Relaxed point defects in AlLiMg4CuAgIn2S10 (P1)

Each is one defect in a periodic cell, named by the atoms that it adds and removes. Nearby atoms may have rearranged, and its site needn't be the most stable one. Unless it was free, the lattice is the bulk crystal's, which may come from another functional.

Cu in place of one In atom (Ag3Al3Cu4In5Li3Mg12S30, charge -1, atomic moments summing to 0.8 μB), loosely relaxed in r2SCAN:
60
Lattice="2.1415 -10.2971 -0.0336 -9.2095 -5.1063 0.0329 -2.5548 -5.0441 -12.5534" pbc="T T T"
Al -7.225 -15.325 -12.486
Al -11.683 -10.156 -12.505
Al -4.876 -10.193 -12.484
S -6.19 -17.252 -11.911
S -3.843 -12.123 -11.888
S -10.698 -12.101 -11.84
Mg -3.824 -16.83 -11.308
Mg -8.331 -11.671 -11.296
Mg -1.467 -11.705 -11.318
S -7.119 -13.798 -10.772
S -0.275 -13.835 -10.815
S -4.771 -8.669 -10.767
Cu -7.279 -18.366 -10.136
Cu -4.906 -13.235 -10.089
Cu -2.561 -8.105 -10.101
S -3.897 -15.247 -9.462
S -8.376 -10.071 -9.461
S -1.52 -10.11 -9.483
In -8.352 -14.875 -8.799
In -6.01 -9.721 -8.783
In -3.659 -4.594 -8.801
S -7.254 -16.979 -8.303
S -4.886 -11.816 -8.271
S -2.55 -6.699 -8.279
Mg -9.513 -11.198 -7.578
Mg -2.634 -11.221 -7.577
Mg -5.043 -16.317 -7.506
S -1.48 -13.286 -6.962
S -8.308 -13.228 -6.977
S -5.958 -8.091 -6.944
Li -8.334 -17.911 -6.308
Li -5.981 -12.792 -6.303
Li -3.619 -7.667 -6.317
S -4.987 -14.852 -5.586
S -9.375 -9.714 -5.649
S -2.42 -9.719 -5.645
Mg -2.668 -14.39 -5.075
Mg -0.048 -9.288 -5.051
Mg -7.076 -9.142 -5.007
S -8.041 -16.388 -4.494
S -5.954 -11.211 -4.456
S -3.631 -6.13 -4.458
In -3.669 -10.787 -3.8
Cu -8.071 -5.662 -3.783
In -1.35 -5.666 -3.797
S -2.512 -12.866 -3.137
S -7.196 -7.661 -3.115
S -0.186 -7.747 -3.134
Ag -0.099 -12.199 -2.62
Ag -4.832 -7.148 -2.471
Ag -6.95 -12.364 -2.419
S -5.9 -14.577 -1.752
S -3.581 -9.327 -1.697
S -1.233 -4.219 -1.695
Mg -3.653 -13.837 -1.214
Mg -1.235 -8.7 -1.181
Mg -8.102 -8.648 -1.16
S 0.036 -10.682 -0.499
S -6.823 -10.644 -0.466
S -4.471 -5.511 -0.474

Mg in place of one S atom (Ag3Al3Cu3In6Li3Mg13S29, charge +2), loosely relaxed in r2SCAN:
60
Lattice="2.1415 -10.2971 -0.0336 -9.2095 -5.1063 0.0329 -2.5548 -5.0441 -12.5534" pbc="T T T"
Al -0.423 -15.243 -12.499
Al -7.265 -15.207 -12.437
S -10.743 -12.011 -11.893
S -6.25 -17.136 -11.837
S -3.904 -12.038 -11.769
Mg -3.894 -16.687 -11.274
Mg -1.508 -11.589 -11.264
Mg -8.402 -11.591 -11.25
S -4.763 -8.561 -10.892
S -0.308 -13.734 -10.769
S -7.173 -13.685 -10.709
Cu -2.557 -8.072 -10.183
Cu -7.317 -18.287 -10.049
Cu -5.015 -13.109 -9.945
S -3.978 -15.145 -9.392
S -8.409 -10.014 -9.372
S -1.549 -10.013 -9.399
In -5.961 -9.667 -9.085
In -8.361 -14.796 -8.761
In -1.598 -14.765 -8.826
S -2.741 -6.662 -8.376
S -7.297 -16.904 -8.213
S -5.016 -11.691 -8.064
Mg -9.779 -11.209 -7.62
Mg -5.034 -16.397 -7.529
Mg -2.632 -11.178 -7.501
S -1.452 -13.235 -6.905
S -8.277 -13.085 -6.864
S -6.04 -8.252 -6.945
Li -5.895 -13.238 -6.357
Mg -7.083 -10.617 -6.366
Li -3.572 -7.684 -6.42
Li -10.425 -7.647 -6.209
S -9.344 -9.817 -5.653
S -2.354 -9.677 -5.58
S -4.766 -15.057 -5.512
Mg -4.636 -4.119 -4.999
Mg 0.033 -9.347 -4.941
Mg -5.917 -8.364 -4.501
S -3.729 -6.308 -4.364
S -8.001 -16.49 -4.342
S -5.934 -10.806 -4.23
In -1.352 -5.831 -3.832
In -3.501 -10.738 -3.682
In -7.82 -6.004 -3.443
S -2.537 -12.881 -3.085
S -0.155 -7.812 -3.049
Ag -0.136 -12.231 -2.459
Ag -7.027 -12.217 -2.352
Ag -5.345 -6.972 -2.346
S -1.209 -4.262 -1.799
S -5.935 -14.432 -1.673
S -3.683 -9.149 -1.67
Mg -8.127 -8.58 -1.157
Mg -3.656 -13.724 -1.098
Mg -1.309 -8.61 -1.072
S -0.024 -10.602 -0.469
S -6.864 -10.525 -0.434
S -4.523 -5.449 -0.447
Al -2.325 -5.117 -0.008

Mg in place of one S atom (Ag3Al3Cu3In6Li3Mg13S29, charge +4), relaxed in r2SCAN:
60
Lattice="2.1415 -10.2971 -0.0336 -9.2095 -5.1063 0.0329 -2.5548 -5.0441 -12.5534" pbc="T T T"
Al -4.903 -10.208 -12.501
Al -0.443 -15.268 -12.417
Al -7.262 -15.298 -12.348
S -10.641 -11.977 -11.93
S -6.229 -17.222 -11.804
S -3.883 -12.067 -11.745
Mg -3.899 -16.698 -11.238
Mg -1.5 -11.66 -11.169
Mg -8.333 -11.649 -11.158
S -4.726 -8.547 -10.922
S -7.159 -13.754 -10.669
S -0.275 -13.747 -10.74
Cu -2.506 -8.084 -10.304
Cu -7.294 -18.298 -10.02
Cu -5.01 -13.134 -9.937
S -3.999 -15.159 -9.358
S -8.352 -9.973 -9.377
S -1.601 -10.006 -9.373
In -5.925 -9.611 -9.068
In -1.622 -14.759 -8.838
In -8.42 -14.798 -8.731
S -2.617 -6.592 -8.545
S -7.35 -16.908 -8.199
S -5.057 -11.675 -8.101
Mg -9.721 -11.112 -7.651
Mg -5.095 -16.438 -7.553
Mg -2.726 -11.209 -7.525
S -1.517 -13.233 -6.906
S -8.376 -13.071 -6.863
S -5.976 -8.203 -6.939
Li -3.519 -7.605 -6.774
Li -5.998 -13.217 -6.602
Li 0.833 -12.815 -6.347
Mg -7.074 -10.419 -6.232
S -9.369 -9.704 -5.667
S -4.87 -14.981 -5.556
S -2.704 -9.696 -5.525
Mg -0.339 -9.183 -5.078
Mg -4.693 -4.139 -5.041
Mg -4.877 -8.552 -4.738
S -3.658 -6.31 -4.58
S 0.754 -11.268 -4.462
S -5.948 -10.698 -4.107
In -1.267 -5.753 -3.858
In -6.435 -15.354 -3.773
In -3.557 -11.041 -3.567
S -0.208 -7.804 -3.079
S -2.479 -13.097 -3.043
Ag -7.101 -12.192 -2.37
Ag -4.159 -7.087 -2.291
Ag -2.302 -1.944 -2.287
S -1.298 -4.271 -1.777
S -5.946 -14.38 -1.596
S -3.556 -9.399 -1.605
Mg -1.248 -8.63 -1.033
Mg -5.736 -3.526 -0.994
Mg -8.396 -8.874 -0.685
S -6.852 -10.645 -0.364
S -0.004 -10.62 -0.428
S -4.511 -5.54 -0.401

Mg in place of one S atom (Ag3Al3Cu3In6Li3Mg13S29, charge -2), loosely relaxed in r2SCAN:
60
Lattice="2.1415 -10.2971 -0.0336 -9.2095 -5.1063 0.0329 -2.5548 -5.0441 -12.5534" pbc="T T T"
Al -2.545 -5.112 -12.537
Al -4.934 -10.174 -12.309
S -6.159 -17.174 -12.031
S -3.905 -12.172 -11.865
S -10.712 -12.106 -11.935
Mg -1.578 -11.672 -11.386
Mg -5.907 -6.614 -11.21
S -0.382 -13.834 -10.851
Mg -8.49 -11.571 -10.903
S -7.116 -13.794 -10.798
S -4.643 -8.641 -10.691
Cu -7.693 -17.791 -10.518
Cu -2.448 -8.089 -10.166
Cu -4.931 -13.237 -10.027
S -1.49 -10.133 -9.514
S -3.894 -15.266 -9.445
Mg -8.747 -9.301 -8.965
In -8.309 -14.946 -8.916
In -6.096 -9.539 -8.682
In -3.656 -4.663 -8.743
S -7.115 -17.058 -8.425
S -4.925 -11.769 -8.262
S -2.781 -6.863 -8.251
Mg -9.624 -11.753 -7.907
Mg -2.698 -11.226 -7.626
Mg -6.976 -6.171 -7.46
S -1.441 -13.25 -7.021
S -8.268 -13.524 -6.936
S -9.172 -9.765 -6.637
S -5.795 -8.041 -6.54
Li -5.973 -12.789 -6.367
Li -10.437 -7.772 -6.431
Li -3.539 -7.586 -6.031
S -2.477 -9.786 -5.665
S -4.797 -14.832 -5.644
Mg -0.153 -9.469 -5.013
Mg -7.299 -9.296 -5.038
Mg -4.566 -4.118 -5.014
S 1.015 -11.529 -4.537
S -6.026 -11.311 -4.46
S -3.182 -5.929 -4.388
In -3.764 -10.799 -3.824
In -8.092 -5.703 -3.769
In -0.654 -5.387 -3.83
S -0.197 -7.976 -3.155
S -2.578 -12.871 -3.135
S -6.933 -7.732 -3.066
Ag -4.55 -6.807 -2.516
Ag -7.12 -12.316 -2.415
Ag -2.294 -2.061 -2.408
S -3.632 -9.271 -1.779
S -5.925 -14.519 -1.707
S -1.319 -4.198 -1.442
Mg -8.198 -8.686 -1.222
Mg -1.29 -8.695 -1.206
Mg -5.724 -3.611 -1.168
S -0.018 -10.681 -0.469
S -6.84 -10.641 -0.479
S -4.562 -5.527 -0.226
Al -4.685 -10.191 -0.016

Mg in place of one S atom (Ag3Al3Cu3In6Li3Mg13S29, charge -4), loosely relaxed in r2SCAN:
60
Lattice="2.1415 -10.2971 -0.0336 -9.2095 -5.1063 0.0329 -2.5548 -5.0441 -12.5534" pbc="T T T"
Al -4.779 -10.182 -12.47
Al -11.697 -10.101 -12.446
Al -7.149 -15.304 -12.094
S -3.793 -12.162 -11.89
S -10.625 -12.029 -11.856
S -6.124 -17.297 -11.79
Mg -8.21 -11.745 -11.353
Mg -1.461 -11.722 -11.35
Mg -5.885 -6.545 -11.343
S -4.677 -8.635 -10.761
S -0.304 -13.83 -10.73
S -7.16 -13.805 -10.399
Cu -7.305 -18.385 -10.065
Cu -4.872 -13.215 -10.08
Cu -2.475 -8.052 -10.084
S -8.362 -10.099 -9.55
S -3.868 -15.262 -9.545
S -1.513 -10.133 -9.522
In -6.011 -9.707 -8.908
In -3.668 -4.63 -8.757
In -8.469 -14.849 -8.52
S -4.903 -11.78 -8.298
S -7.364 -17.002 -8.226
S -2.44 -6.654 -8.239
Mg -5.095 -16.335 -7.658
Mg -2.622 -11.325 -7.636
Mg -9.406 -11.027 -7.532
S -5.912 -8.034 -7.174
S -1.542 -13.412 -6.89
S -8.271 -13.078 -6.857
Li -3.668 -7.717 -6.389
Li -5.944 -12.598 -6.28
Li -1.297 -2.579 -6.214
S -2.378 -9.645 -6.032
S -5.072 -14.719 -5.912
S -9 -9.525 -5.746
Mg -6.729 -9.156 -5.127
Mg -0.274 -9.005 -5.04
Mg -4.934 -4.47 -5.022
S 0.7 -11.154 -4.559
S -5.47 -11.145 -4.406
S -4.412 -6.739 -4.392
In -1.896 -5.276 -4.028
In -8.25 -5.735 -3.786
In -2.488 -10.653 -3.568
S -2.583 -13.24 -3.185
S -0.354 -7.477 -3.176
Ag -6.355 -7.437 -3.065
Ag -7.138 -12.272 -2.924
Ag -2.284 -2.257 -2.561
Mg -5.473 -9.775 -2.455
S -6.005 -14.231 -1.555
S -1.014 -4.193 -1.502
Mg -1.298 -8.734 -1.36
Mg -7.952 -8.536 -1.27
Mg -5.759 -3.577 -1.123
S -3.711 -8.97 -1.05
S 0.076 -10.676 -0.552
S -4.377 -5.484 -0.435
S -6.678 -10.654 -0.348

Mg in place of one S atom (Ag3Al3Cu3In6Li3Mg13S29, charge +1, atomic moments summing to 0.6 μB), relaxed in r2SCAN:
60
Lattice="2.1415 -10.2971 -0.0336 -9.2095 -5.1063 0.0329 -2.5548 -5.0441 -12.5534" pbc="T T T"
Al -9.579 -20.328 -12.439
Al -7.27 -15.261 -12.444
S -6.22 -17.175 -11.824
S -3.893 -12.04 -11.818
S -10.616 -11.931 -11.807
Mg -3.841 -16.7 -11.297
Mg -1.508 -11.629 -11.26
Mg -8.254 -11.526 -11.18
S -4.541 -8.451 -11.196
S -7.152 -13.726 -10.731
S -0.267 -13.742 -10.721
Cu -2.482 -8.024 -10.13
Cu -7.235 -18.367 -9.965
Cu -4.998 -13.093 -9.957
S -3.968 -15.152 -9.396
S -1.52 -10.021 -9.417
S -8.374 -10.093 -9.207
In -5.776 -9.25 -9.073
In -8.334 -14.804 -8.762
In -1.597 -14.794 -8.803
S -7.236 -16.892 -8.2
S -2.823 -6.715 -8.248
S -5.024 -11.611 -8.149
Mg -9.827 -11.265 -7.58
Mg -4.979 -16.384 -7.456
Mg -2.67 -11.167 -7.528
S -1.427 -13.207 -6.922
S -8.278 -13.107 -6.875
Mg -7.021 -10.661 -6.82
S -6.129 -8.202 -6.614
Li -3.756 -7.679 -6.176
Li -10.401 -7.634 -6.235
Li -5.851 -13.052 -6.137
S -9.222 -9.791 -5.585
S -2.388 -9.67 -5.601
S -4.742 -14.954 -5.488
Mg -0.005 -9.35 -4.965
Mg -4.601 -4.038 -4.964
Mg -7.062 -8.865 -4.468
S -7.99 -16.471 -4.37
S -6.011 -11.104 -4.437
S -3.674 -6.166 -4.287
In -3.647 -10.711 -3.764
In -1.337 -5.793 -3.797
In -7.801 -5.964 -3.484
S -2.524 -12.78 -3.079
S -0.181 -7.822 -3.073
Ag -5.456 -7.235 -2.581
Ag -7.022 -12.285 -2.416
Ag -0.11 -12.182 -2.45
S -1.114 -4.212 -1.843
S -5.882 -14.445 -1.661
S -3.744 -9.186 -1.705
Mg -3.578 -13.75 -1.114
Mg -1.349 -8.61 -1.112
Mg -8.112 -8.565 -0.976
S -6.869 -10.591 -0.46
S 0.024 -10.536 -0.472
S -4.478 -5.507 -0.525
Al -2.29 -5.108 -0.092

Mg in place of one S atom (Ag3Al3Cu3In6Li3Mg13S29, charge +3, atomic moments summing to 0.5 μB), loosely relaxed in r2SCAN:
60
Lattice="2.1415 -10.2971 -0.0336 -9.2095 -5.1063 0.0329 -2.5548 -5.0441 -12.5534" pbc="T T T"
Al -0.434 -15.237 -12.475
Al -4.883 -10.16 -12.499
Al -7.284 -15.243 -12.365
S -10.714 -11.998 -11.938
S -6.272 -17.188 -11.846
S -3.91 -12.041 -11.724
Mg -3.93 -16.706 -11.256
Mg -8.397 -11.64 -11.208
Mg -1.527 -11.55 -11.225
S -4.75 -8.545 -10.872
S -0.329 -13.69 -10.788
S -7.18 -13.717 -10.661
Cu -2.527 -8.061 -10.246
Cu -7.341 -18.274 -10.06
Cu -5.032 -13.12 -9.898
S -4.02 -15.17 -9.366
S -8.393 -9.966 -9.423
S -1.609 -9.991 -9.343
In -5.965 -9.659 -9.071
In -1.646 -14.708 -8.876
In -8.417 -14.803 -8.721
S -2.621 -6.534 -8.54
S -7.336 -16.914 -8.214
S -5.088 -11.699 -8.019
Mg -9.709 -11.092 -7.65
Mg -5.073 -16.449 -7.514
Mg -2.731 -11.177 -7.483
S -5.968 -8.24 -6.951
S -1.545 -13.225 -6.909
S -8.378 -13.06 -6.855
Li -3.494 -7.606 -6.767
Li -6.023 -13.358 -6.514
Li 0.819 -12.838 -6.346
Mg -7.018 -10.508 -6.206
S -9.315 -9.717 -5.662
S -4.883 -15.105 -5.484
S -2.627 -9.666 -5.49
Mg -4.748 -4.146 -5.053
Mg -0.189 -9.225 -4.983
Mg -4.908 -8.531 -4.716
S -3.652 -6.296 -4.587
S 0.853 -11.331 -4.496
S -5.943 -10.654 -4.046
In -1.278 -5.747 -3.861
In -3.532 -10.991 -3.554
In -8.242 -5.886 -3.535
S -2.518 -13.076 -3.048
S -0.192 -7.766 -3.042
Ag -0.162 -12.21 -2.398
Ag -7.077 -12.194 -2.263
Ag -4.235 -7.023 -2.294
S -1.275 -4.258 -1.788
S -5.999 -14.424 -1.685
S -3.554 -9.33 -1.593
Mg -3.703 -13.827 -1.061
Mg -8.239 -8.61 -1.129
Mg -1.235 -8.615 -1.014
S -0.019 -10.63 -0.431
S -6.885 -10.483 -0.395
S -4.509 -5.488 -0.386

Mg in place of one S atom (Ag3Al3Cu3In6Li3Mg13S29, charge -1, atomic moments summing to 0.4 μB), loosely relaxed in r2SCAN:
60
Lattice="2.1415 -10.2971 -0.0336 -9.2095 -5.1063 0.0329 -2.5548 -5.0441 -12.5534" pbc="T T T"
Al -11.697 -10.209 -12.476
Al -4.899 -10.177 -12.346
S -6.118 -17.149 -12.039
S -3.885 -12.171 -11.877
S -10.637 -12.083 -11.845
Mg -1.55 -11.692 -11.387
Mg -5.872 -6.596 -11.223
Mg -8.343 -11.547 -10.988
S -7.109 -13.778 -10.785
S -0.304 -13.838 -10.809
S -4.721 -8.686 -10.662
Cu -7.642 -17.742 -10.527
Cu -2.511 -8.122 -10.17
Cu -4.914 -13.246 -10.065
S -3.882 -15.254 -9.463
S -1.508 -10.135 -9.52
In -8.34 -14.926 -8.921
Mg -8.849 -9.246 -8.877
In -6.175 -9.767 -8.795
In -3.667 -4.628 -8.723
S -7.125 -17.021 -8.416
S -4.913 -11.845 -8.256
S -2.838 -6.865 -8.279
Mg -9.783 -11.8 -7.612
Mg -2.702 -11.209 -7.614
Mg -6.988 -6.126 -7.483
S -1.451 -13.226 -7.008
S -8.263 -13.515 -6.93
S -5.948 -8.161 -6.746
S -9.296 -9.742 -6.607
Li -10.48 -7.696 -6.415
Li -5.953 -12.821 -6.328
Li -3.694 -7.622 -6.079
S -2.498 -9.745 -5.673
S -4.767 -14.857 -5.634
Mg -0.169 -9.464 -4.995
Mg -7.341 -9.324 -5.043
Mg -4.543 -4.114 -5.001
S 1.019 -11.506 -4.524
S -6.023 -11.307 -4.467
S -3.177 -5.961 -4.443
In -3.765 -10.787 -3.829
In -8.085 -5.701 -3.758
In -0.665 -5.389 -3.785
S -2.551 -12.845 -3.149
S -0.182 -7.962 -3.148
S -6.93 -7.75 -3.094
Ag -4.542 -6.85 -2.589
Ag -7.098 -12.326 -2.42
Ag -2.29 -2.035 -2.399
S -3.609 -9.261 -1.78
S -5.892 -14.522 -1.696
S -1.251 -4.142 -1.42
Mg -8.12 -8.653 -1.17
Mg -1.26 -8.712 -1.205
Mg -5.702 -3.575 -1.189
S 0.045 -10.676 -0.452
S -6.813 -10.648 -0.472
S -4.519 -5.518 -0.313
Al -4.666 -10.178 -0.024

Mg in place of one S atom (Ag3Al3Cu3In6Li3Mg13S29, charge -3, atomic moments summing to 0.6 μB), loosely relaxed in r2SCAN:
60
Lattice="2.1415 -10.2971 -0.0336 -9.2095 -5.1063 0.0329 -2.5548 -5.0441 -12.5534" pbc="T T T"
Al -9.562 -20.379 -12.475
Al -4.793 -10.163 -12.451
Al -7.181 -15.23 -12.138
S -10.609 -12.028 -11.951
S -3.793 -12.141 -11.893
S -6.152 -17.223 -11.812
Mg -1.441 -11.7 -11.4
Mg -3.77 -16.831 -11.335
Mg -8.215 -11.706 -11.339
S -0.299 -13.814 -10.731
S -4.691 -8.625 -10.738
S -7.15 -13.774 -10.414
Cu -2.453 -8.048 -10.168
Cu -7.293 -18.349 -10.073
Cu -4.857 -13.231 -10.09
S -1.49 -10.115 -9.56
S -3.883 -15.274 -9.484
S -8.376 -10.07 -9.517
In -6.009 -9.719 -8.86
In -3.669 -4.615 -8.761
In -8.445 -14.854 -8.557
S -4.871 -11.792 -8.31
S -2.5 -6.688 -8.299
S -7.362 -17.005 -8.207
Mg -2.597 -11.291 -7.673
Mg -5.091 -16.386 -7.601
Mg -9.488 -11.085 -7.568
S -6.017 -8.139 -7.005
S -1.521 -13.372 -6.906
S -8.26 -13.076 -6.885
Li -5.923 -12.703 -6.356
Li -3.683 -7.76 -6.411
Li 0.812 -12.802 -6.213
S -2.345 -9.668 -6.005
S -5.073 -14.801 -5.828
S -9.286 -9.64 -5.655
Mg -0.213 -9.043 -5.076
Mg -4.927 -4.324 -5.07
Mg -6.95 -9.387 -5.05
S -5.536 -11.293 -4.468
S 0.796 -11.139 -4.466
S -4.122 -6.518 -4.446
In -1.802 -5.436 -3.846
In -2.454 -10.655 -3.551
In -8.157 -5.715 -3.619
S -2.514 -13.227 -3.165
Ag -6.158 -7.477 -3.248
S -0.4 -7.541 -3.166
Ag -7.194 -12.331 -2.964
Mg -5.42 -9.889 -2.554
Ag -2.266 -2.166 -2.461
S -6.019 -14.169 -1.537
S -1.017 -4.188 -1.533
Mg -7.91 -8.476 -1.428
Mg -1.366 -8.739 -1.293
S -3.793 -8.861 -1.1
Mg -5.757 -3.526 -1.117
S 0.052 -10.649 -0.506
S -6.705 -10.573 -0.424
S -4.385 -5.437 -0.429

Mg in place of one Ag atom (Ag2Al3Cu3In6Li3Mg13S30, charge +1), loosely relaxed in r2SCAN:
60
Lattice="2.1415 -10.2971 -0.0336 -9.2095 -5.1063 0.0329 -2.5548 -5.0441 -12.5534" pbc="T T T"
Al -7.233 -15.315 -12.468
Al -4.856 -10.215 -12.485
Al -11.721 -10.173 -12.43
S -6.184 -17.235 -11.906
S -3.842 -12.136 -11.896
S -10.693 -12.103 -11.85
Mg -3.819 -16.838 -11.288
Mg -1.467 -11.706 -11.302
Mg -8.34 -11.681 -11.24
S -7.113 -13.792 -10.775
S -0.258 -13.827 -10.807
S -4.782 -8.689 -10.79
Cu -7.27 -18.35 -10.123
Cu -4.913 -13.23 -10.104
Cu -2.575 -8.103 -10.104
S -3.875 -15.224 -9.484
S -8.37 -10.05 -9.461
S -1.526 -10.094 -9.493
In -8.365 -14.868 -8.797
In -5.997 -9.741 -8.785
In -3.645 -4.597 -8.801
S -7.25 -16.964 -8.289
S -4.89 -11.838 -8.276
S -2.547 -6.701 -8.274
Mg -5.01 -16.35 -7.61
Mg -9.506 -11.192 -7.579
Mg -2.642 -11.226 -7.61
S -1.446 -13.269 -6.978
S -8.308 -13.23 -6.957
S -5.958 -8.096 -6.944
Li -8.34 -17.917 -6.354
Li -5.992 -12.788 -6.345
Li -3.644 -7.657 -6.348
S -4.848 -14.847 -5.667
S -2.506 -9.708 -5.675
S -9.378 -9.689 -5.621
Mg -0.176 -9.253 -5.105
Mg -7.049 -9.211 -5.066
Mg -4.679 -4.066 -5.06
S -5.97 -11.267 -4.462
S 0.919 -11.313 -4.498
S -3.629 -6.169 -4.373
In -6.036 -15.895 -3.798
In -3.682 -10.828 -3.842
In -1.287 -5.685 -3.781
S -2.552 -12.897 -3.133
S -0.201 -7.788 -3.137
S -6.957 -7.702 -3.072
Ag -0.175 -12.284 -2.461
Mg -4.666 -7.145 -2.455
Ag -7.033 -12.276 -2.419
S -5.92 -14.501 -1.684
S -3.613 -9.281 -1.731
S -1.216 -4.231 -1.703
Mg -3.614 -13.81 -1.169
Mg -1.224 -8.716 -1.163
Mg -8.108 -8.67 -1.124
S 0.033 -10.69 -0.486
S -6.822 -10.641 -0.466
S -4.479 -5.59 -0.545

Mg in place of one Cu atom (Ag3Al3Cu2In6Li3Mg13S30, charge +1), loosely relaxed in r2SCAN:
60
Lattice="2.1415 -10.2971 -0.0336 -9.2095 -5.1063 0.0329 -2.5548 -5.0441 -12.5534" pbc="T T T"
Al -7.227 -15.301 -12.507
Al -11.726 -10.195 -12.484
Al -4.873 -10.205 -12.483
S -6.159 -17.249 -11.938
S -10.697 -12.102 -11.858
S -3.865 -12.138 -11.895
Mg -3.769 -16.836 -11.315
Mg -8.322 -11.724 -11.312
Mg -1.525 -11.679 -11.33
S -7.1 -13.817 -10.771
S -0.341 -13.846 -10.815
S -4.759 -8.677 -10.771
Mg -7.26 -18.379 -10.064
Cu -4.905 -13.237 -10.104
Cu -2.561 -8.109 -10.118
S -3.894 -15.247 -9.491
S -1.528 -10.104 -9.491
S -8.331 -10.166 -9.421
In -8.394 -14.809 -8.81
In -5.925 -9.742 -8.772
In -3.692 -4.639 -8.744
S -4.873 -11.858 -8.274
S -2.539 -6.717 -8.289
S -7.253 -16.906 -8.198
Mg -4.968 -16.323 -7.56
Mg -2.636 -11.229 -7.589
Mg -9.525 -11.23 -7.508
S -1.436 -13.269 -6.989
S -5.96 -8.097 -6.955
S -8.297 -13.243 -6.935
Li -5.981 -12.782 -6.329
Li -3.636 -7.658 -6.333
Li -1.292 -2.53 -6.272
S -4.853 -14.825 -5.651
S -2.51 -9.708 -5.681
S -9.369 -9.683 -5.634
Mg -7.049 -9.208 -5.05
Mg -0.196 -9.244 -5.076
Mg -4.672 -4.066 -5.049
S -5.965 -11.267 -4.473
S 0.899 -11.292 -4.489
S -3.602 -6.134 -4.477
In -3.694 -10.787 -3.818
In -1.334 -5.67 -3.793
In -8.178 -5.637 -3.768
S -2.538 -12.867 -3.16
S -0.195 -7.753 -3.143
S -7.053 -7.727 -3.108
Ag -7.032 -12.257 -2.429
Ag -4.681 -7.114 -2.433
Ag -2.3 -2.02 -2.427
S -5.922 -14.488 -1.694
S -3.575 -9.348 -1.709
S -1.214 -4.239 -1.689
Mg -8.105 -8.671 -1.159
Mg -1.252 -8.691 -1.197
Mg -5.729 -3.552 -1.216
S 0.028 -10.674 -0.515
S -6.821 -10.649 -0.45
S -4.479 -5.504 -0.452

Al in place of one S atom (Ag3Al4Cu3In6Li3Mg12S29, charge +1), loosely relaxed in r2SCAN:
60
Lattice="2.1415 -10.2971 -0.0336 -9.2095 -5.1063 0.0329 -2.5548 -5.0441 -12.5534" pbc="T T T"
Al -9.547 -20.388 -12.5
Al -4.886 -10.194 -12.505
Al -7.057 -15.471 -12.243
S -3.83 -12.105 -11.88
S -10.663 -12.037 -11.881
S -6.096 -17.409 -11.797
Mg -8.261 -11.67 -11.31
Mg -1.486 -11.704 -11.299
Mg -5.878 -6.545 -11.272
S -0.259 -13.79 -10.794
S -4.729 -8.673 -10.794
S -7.053 -13.808 -10.715
Cu -2.535 -8.052 -10.123
Cu -7.285 -18.397 -10.031
Cu -4.875 -13.175 -10.05
S -3.856 -15.201 -9.529
S -8.373 -10.093 -9.451
S -1.487 -10.061 -9.53
In -6.015 -9.666 -8.817
In -3.644 -4.579 -8.81
In -8.347 -14.857 -8.75
S -4.884 -11.741 -8.252
S -2.556 -6.686 -8.269
S -7.256 -16.961 -8.249
Mg -2.593 -11.241 -7.666
Mg -5.031 -16.223 -7.624
Mg -9.538 -11.128 -7.547
S -1.443 -13.287 -6.968
S -8.336 -13.16 -6.962
S -6.021 -8.024 -6.954
Li -6.075 -12.645 -6.407
Li 0.853 -12.797 -6.333
Li -3.702 -7.629 -6.325
S -4.957 -14.601 -5.812
S -2.464 -9.696 -5.74
S -9.415 -9.699 -5.51
Mg -0.137 -9.202 -5.109
Mg -4.776 -4.198 -5.15
Mg -7.141 -8.948 -5.018
S 0.926 -11.232 -4.533
S -3.867 -6.285 -4.314
S -5.842 -10.996 -4.161
In -3.316 -11.033 -3.931
In -8.041 -5.741 -3.895
In -1.556 -5.686 -3.753
S -0.289 -7.735 -3.154
S -2.421 -13.105 -3.144
Ag -6.034 -7.226 -2.993
Ag -2.167 -2 -2.469
Al -5.679 -9.572 -2.36
Ag -7.201 -12.356 -2.317
S -5.929 -14.422 -1.702
S -1.127 -4.24 -1.695
S -3.485 -9.663 -1.632
Mg -8.067 -8.351 -1.323
Mg -1.192 -8.67 -1.138
Mg -5.73 -3.639 -1.121
S -4.432 -5.642 -0.588
S 0.063 -10.665 -0.516
S -6.678 -10.559 -0.44

Al in place of one S atom (Ag3Al4Cu3In6Li3Mg12S29, charge +3), relaxed in r2SCAN:
60
Lattice="2.1415 -10.2971 -0.0336 -9.2095 -5.1063 0.0329 -2.5548 -5.0441 -12.5534" pbc="T T T"
Al -7.301 -15.265 -12.462
Al -0.456 -15.291 -12.463
Al -4.992 -10.259 -12.533
S -6.24 -17.171 -11.874
S -3.916 -12.115 -11.863
S -10.743 -12.033 -11.851
Mg -3.887 -16.789 -11.279
Mg -1.531 -11.746 -11.266
Mg -8.384 -11.643 -11.246
S -4.809 -8.666 -10.851
S -0.273 -13.809 -10.751
S -7.176 -13.757 -10.741
Cu -2.6 -8.107 -10.166
Cu -7.287 -18.327 -10.115
Cu -4.972 -13.203 -10.056
S -3.881 -15.182 -9.457
S -1.56 -10.071 -9.506
S -8.394 -10.021 -9.39
In -5.977 -9.954 -9.059
In -8.399 -14.878 -8.806
In -3.647 -4.57 -8.762
S -7.281 -16.969 -8.264
S -2.578 -6.714 -8.336
S -4.85 -11.862 -8.179
Mg -5.086 -16.287 -7.686
Mg -9.542 -11.316 -7.582
Mg -2.587 -11.169 -7.573
S -1.36 -13.19 -6.998
S -8.287 -13.3 -6.906
S -5.963 -8.035 -6.721
Li -3.38 -7.756 -6.4
Li -5.999 -12.854 -6.308
Li -10.409 -7.623 -6.265
S -4.659 -15.019 -5.551
S -9.478 -9.795 -5.617
S -2.388 -9.754 -5.582
Mg -7.129 -9.643 -5.316
Mg -2.367 -14.101 -5.039
Mg -0.011 -9.41 -5.012
Al -5.721 -6.627 -4.98
S -3.619 -6.077 -4.489
S -7.964 -16.521 -4.37
S -5.909 -11.399 -4.402
In -3.668 -10.737 -3.728
In -1.191 -5.818 -3.69
In -7.921 -5.968 -3.314
S -0.239 -7.934 -3.058
S -2.534 -12.808 -3.023
Ag -0.154 -12.143 -2.49
Ag -5.451 -7.165 -2.481
Ag -7.117 -12.312 -2.407
S -3.82 -9.167 -1.733
S -1.337 -4.238 -1.738
S -5.958 -14.461 -1.621
Mg -3.644 -13.778 -1.1
Mg -1.426 -8.725 -1.096
Mg -8.381 -8.873 -0.717
S -6.887 -10.693 -0.457
S -0.039 -10.644 -0.457
S -4.594 -5.571 -0.541
